Relaxed structures from a DFT study of these cases:
- Hf (P63/mmc)
- pseudomorphic Hf on W(100)

They can include metastable forms and reference structures, such as a clean host or a free molecule. Learned potentials proposed many of the starting structures, and made any amorphous part.

Whole layers (HfW10, net moment 0.7 μB), relaxed in r2SCAN+rVV10 with the first 2 atoms held:
11
Lattice="3.1616 0 0 0 3.1616 0 0 0 36.2" pbc="T T F"
W 0 0 2
W 1.581 1.581 3.581
W 0 0 5.156
W 1.581 1.581 6.734
W 0 0 8.314
W 1.581 1.581 9.892
W 0 0 11.482
W 1.581 1.581 13.033
W 0 0 14.659
W 1.581 1.581 16.208
Hf 0 0 17.902

Whole layers (HfW10), relaxed in PBEsol with the first 2 atoms held:
11
Lattice="3.1545 0 0 0 3.1545 0 0 0 36.1185" pbc="T T F"
W 0 0 1.996
W 1.577 1.577 3.573
W 0 0 5.141
W 1.577 1.577 6.716
W 0 0 8.293
W 1.577 1.577 9.868
W 0 0 11.454
W 1.577 1.577 13
W 0 0 14.627
W 1.577 1.577 16.171
Hf 0 0 17.854

Whole layers (HfW10), relaxed in rev-vdW-DF2 with the first 2 atoms held:
11
Lattice="3.172 0 0 0 3.172 0 0 0 36.3191" pbc="T T F"
W 0 0 2.007
W 1.586 1.586 3.593
W 0 0 5.172
W 1.586 1.586 6.754
W 0 0 8.341
W 1.586 1.586 9.924
W 0 0 11.519
W 1.586 1.586 13.072
W 0 0 14.709
W 1.586 1.586 16.262
Hf 0 0 17.957

Whole layers (HfW10), relaxed in RPBE with the first 2 atoms held:
11
Lattice="3.1975 0 0 0 3.1975 0 0 0 36.6112" pbc="T T F"
W 0 0 2.023
W 1.599 1.599 3.621
W 0 0 5.215
W 1.599 1.599 6.81
W 0 0 8.408
W 1.599 1.599 10.004
W 0 0 11.612
W 1.599 1.599 13.18
W 0 0 14.826
W 1.599 1.599 16.393
Hf 0 0 18.11

Whole layers (Hf2W10, net moment 0.2 μB), relaxed in r2SCAN+rVV10 with the first 2 atoms held:
12
Lattice="3.1616 0 0 0 3.1616 0 0 0 36.2" pbc="T T F"
W 0 0 2
W 1.581 1.581 3.581
W 0 0 5.153
W 1.581 1.581 6.736
W 0 0 8.31
W 1.581 1.581 9.893
W 0 0 11.476
W 1.581 1.581 13.039
W 0 0 14.654
W 1.581 1.581 16.17
Hf 0 0 18.005
Hf 1.581 1.581 20.031

Whole layers (Hf2W10, net moment 0.4 μB), relaxed in PBEsol with the first 2 atoms held:
12
Lattice="3.1545 0 0 0 3.1545 0 0 0 36.1185" pbc="T T F"
W 0 0 1.996
W 1.577 1.577 3.573
W 0 0 5.137
W 1.577 1.577 6.717
W 0 0 8.287
W 1.577 1.577 9.865
W 0 0 11.446
W 1.577 1.577 13.006
W 0 0 14.614
W 1.577 1.577 16.134
Hf 0 0 17.949
Hf 1.577 1.577 19.934

Whole layers (Hf2W10, net moment 0.4 μB), relaxed in rev-vdW-DF2 with the first 2 atoms held:
12
Lattice="3.172 0 0 0 3.172 0 0 0 36.3191" pbc="T T F"
W 0 0 2.007
W 1.586 1.586 3.593
W 0 0 5.168
W 1.586 1.586 6.755
W 0 0 8.335
W 1.586 1.586 9.92
W 0 0 11.511
W 1.586 1.586 13.079
W 0 0 14.698
W 1.586 1.586 16.224
Hf 0 0 18.054
Hf 1.586 1.586 20.056

Whole layers (Hf2W10, net moment 0.5 μB), relaxed in RPBE with the first 2 atoms held:
12
Lattice="3.1975 0 0 0 3.1975 0 0 0 36.6112" pbc="T T F"
W 0 0 2.023
W 1.599 1.599 3.621
W 0 0 5.211
W 1.599 1.599 6.811
W 0 0 8.402
W 1.599 1.599 10.001
W 0 0 11.602
W 1.599 1.599 13.184
W 0 0 14.816
W 1.599 1.599 16.35
Hf 0 0 18.221
Hf 1.599 1.599 20.278

Whole layers (Hf3W10, net moment 2.2 μB), relaxed in r2SCAN+rVV10 with the first 2 atoms held:
13
Lattice="3.1616 0 0 0 3.1616 0 0 0 36.2" pbc="T T F"
W 0 0 2
W 1.581 1.581 3.581
W 0 0 5.154
W 1.581 1.581 6.735
W 0 0 8.313
W 1.581 1.581 9.892
W 0 0 11.48
W 1.581 1.581 13.038
W 0 0 14.655
W 1.581 1.581 16.18
Hf 0 0 17.973
Hf 1.581 1.581 20.226
Hf 0 0 22.26

Whole layers (Hf3W10, net moment 0.5 μB), relaxed in PBEsol with the first 2 atoms held:
13
Lattice="3.1545 0 0 0 3.1545 0 0 0 36.1185" pbc="T T F"
W 0 0 1.995
W 1.577 1.577 3.573
W 0 0 5.138
W 1.577 1.577 6.717
W 0 0 8.29
W 1.577 1.577 9.865
W 0 0 11.449
W 1.577 1.577 13.003
W 0 0 14.617
W 1.577 1.577 16.135
Hf 0 0 17.927
Hf 1.577 1.577 20.107
Hf 0 0 22.103

Whole layers (Hf3W10, net moment 0.4 μB), relaxed in rev-vdW-DF2 with the first 2 atoms held:
13
Lattice="3.172 0 0 0 3.172 0 0 0 36.3191" pbc="T T F"
W 0 0 2.007
W 1.586 1.586 3.593
W 0 0 5.169
W 1.586 1.586 6.755
W 0 0 8.338
W 1.586 1.586 9.921
W 0 0 11.515
W 1.586 1.586 13.077
W 0 0 14.701
W 1.586 1.586 16.227
Hf 0 0 18.032
Hf 1.586 1.586 20.232
Hf 0 0 22.244

Whole layers (Hf3W10, net moment 0.6 μB), relaxed in RPBE with the first 2 atoms held:
13
Lattice="3.1975 0 0 0 3.1975 0 0 0 36.6112" pbc="T T F"
W 0 0 2.023
W 1.599 1.599 3.621
W 0 0 5.212
W 1.599 1.599 6.811
W 0 0 8.404
W 1.599 1.599 10.001
W 0 0 11.606
W 1.599 1.599 13.181
W 0 0 14.818
W 1.599 1.599 16.356
Hf 0 0 18.192
Hf 1.599 1.599 20.479
Hf 0 0 22.544

Whole layers (HfW10, net moment 0.5 μB), relaxed in r2SCAN+rVV10 with the first 2 atoms held:
11
Lattice="3.1616 0 0 0 3.1616 0 0 0 36.2" pbc="T T F"
W 0 0 2
W 1.581 1.581 3.581
W 0 0 5.153
W 1.581 1.581 6.735
W 0 0 8.309
W 1.581 1.581 9.898
W 0 0 11.461
W 1.581 1.581 13.07
W 0 0 14.593
Hf 1.581 1.581 16.379
W 0 0 18.067

Whole layers (HfW10, net moment 0.8 μB), relaxed in PBEsol with the first 2 atoms held:
11
Lattice="3.1545 0 0 0 3.1545 0 0 0 36.1185" pbc="T T F"
W 0 0 1.996
W 1.577 1.577 3.573
W 0 0 5.137
W 1.577 1.577 6.717
W 0 0 8.287
W 1.577 1.577 9.871
W 0 0 11.432
W 1.577 1.577 13.033
W 0 0 14.562
Hf 1.577 1.577 16.324
W 0 0 17.993

Whole layers (HfW10, net moment 0.8 μB), relaxed in rev-vdW-DF2 with the first 2 atoms held:
11
Lattice="3.172 0 0 0 3.172 0 0 0 36.3191" pbc="T T F"
W 0 0 2.007
W 1.586 1.586 3.593
W 0 0 5.167
W 1.586 1.586 6.756
W 0 0 8.333
W 1.586 1.586 9.927
W 0 0 11.496
W 1.586 1.586 13.108
W 0 0 14.642
Hf 1.586 1.586 16.422
W 0 0 18.113

Whole layers (HfW10, net moment 1 μB), relaxed in RPBE with the first 2 atoms held:
11
Lattice="3.1975 0 0 0 3.1975 0 0 0 36.6112" pbc="T T F"
W 0 0 2.023
W 1.599 1.599 3.621
W 0 0 5.212
W 1.599 1.599 6.811
W 0 0 8.402
W 1.599 1.599 10.009
W 0 0 11.59
W 1.599 1.599 13.217
W 0 0 14.758
Hf 1.599 1.599 16.576
W 0 0 18.307
